Relaxed surfaces of RbAuS3 (C2/c)

Miller indices refer to the conventional cell with roughly a = 6.5 Å, b = 13.6 Å, c = 7.4 Å, beta = 108.1°. A slab's termination, or an adsorbate's site, needn't be the most stable one. Unless it was free, the lattice is the bulk crystal's, which may come from another functional.

A (010) slab (4 Au, 4 Rb and 12 S atoms), relaxed in r2SCAN+rVV10:
20
Lattice="6.2615 0 0 -2.2625 6.803 0 0 0 26.9578" pbc="T T F"
S -0.566 1.701 7.877
Rb -1.697 5.102 8.545
S 4.508 0.508 9.127
S 0.623 2.893 9.127
Au 2.565 1.701 9.261
Au 1.434 5.102 11.33
S 3.38 3.901 11.471
S -0.513 6.303 11.471
Rb -0.566 1.701 12.146
S -1.697 5.102 12.727
S 2.565 1.701 14.231
Rb 1.434 5.102 14.812
S 1.381 0.5 15.487
S 3.749 2.902 15.487
Au -0.566 1.701 15.628
Au -1.697 5.102 17.697
S 0.246 3.909 17.831
S 2.622 6.295 17.831
Rb 2.565 1.701 18.412
S 1.434 5.102 19.08

A (010) slab with CO added as an adsorbate (4 Au, 1 C, 1 O, 4 Rb and 12 S atoms), relaxed in r2SCAN+rVV10 with the first 10 atoms held:
22
Lattice="6.2615 0 0 -2.2625 6.803 0 0 0 26.9578" pbc="T T F"
S -0.566 1.701 6.627
Rb -1.697 5.102 7.295
S 4.508 0.508 7.877
S 0.623 2.893 7.877
Au 2.565 1.701 8.011
Au 1.434 5.102 10.08
S 3.38 3.901 10.221
S -0.513 6.303 10.221
Rb -0.566 1.701 10.896
S -1.697 5.102 11.477
S 2.573 1.698 12.984
Rb 1.49 5.122 13.544
S 1.387 0.473 14.211
S 3.752 2.873 14.266
Au 5.701 1.671 14.376
Au -1.664 5.078 16.421
S 0.285 3.894 16.51
S 2.655 6.264 16.578
Rb 2.513 1.601 17.193
S 1.466 5.048 17.803
C -0.242 1.756 18.993
O 4.957 1.968 19.313

A (010) slab (4 Au, 4 Rb and 12 S atoms), relaxed in HSE06+D4 with the first 10 atoms held:
20
Lattice="6.2615 0 0 -2.2625 6.803 0 0 0 26.9578" pbc="T T F"
S -0.566 1.701 6.627
Rb -1.697 5.102 7.295
S 4.508 0.508 7.877
S 0.623 2.893 7.877
Au 2.565 1.701 8.011
Au 1.434 5.102 10.08
S 3.38 3.901 10.221
S -0.513 6.303 10.221
Rb -0.566 1.701 10.896
S -1.697 5.102 11.477
S 2.565 1.701 13.018
Rb 1.434 5.102 13.653
S 1.39 0.516 14.26
S 3.74 2.886 14.26
Au -0.566 1.701 14.385
Au -1.697 5.102 16.561
S 0.254 3.924 16.67
S 2.614 6.28 16.67
Rb 2.565 1.701 17.199
S 1.434 5.102 17.911

A (010) slab with CO added as an adsorbate (4 Au, 1 C, 1 O, 4 Rb and 12 S atoms), relaxed in HSE06+D4 with the first 10 atoms held:
22
Lattice="6.2615 0 0 -2.2625 6.803 0 0 0 26.9578" pbc="T T F"
S -0.566 1.701 6.627
Rb -1.697 5.102 7.295
S 4.508 0.508 7.877
S 0.623 2.893 7.877
Au 2.565 1.701 8.011
Au 1.434 5.102 10.08
S 3.38 3.901 10.221
S -0.513 6.303 10.221
Rb -0.566 1.701 10.896
S -1.697 5.102 11.477
S 2.536 1.707 13.021
Rb 1.355 5.092 13.626
S 3.71 2.919 14.234
S 1.363 0.559 14.302
Au 5.663 1.736 14.392
Au 4.493 5.137 16.554
S 2.535 6.303 16.623
S 0.183 3.965 16.689
Rb 2.58 1.817 17.251
S 1.36 5.167 17.908
C 5.303 1.683 19.212
O 0.104 1.498 19.527
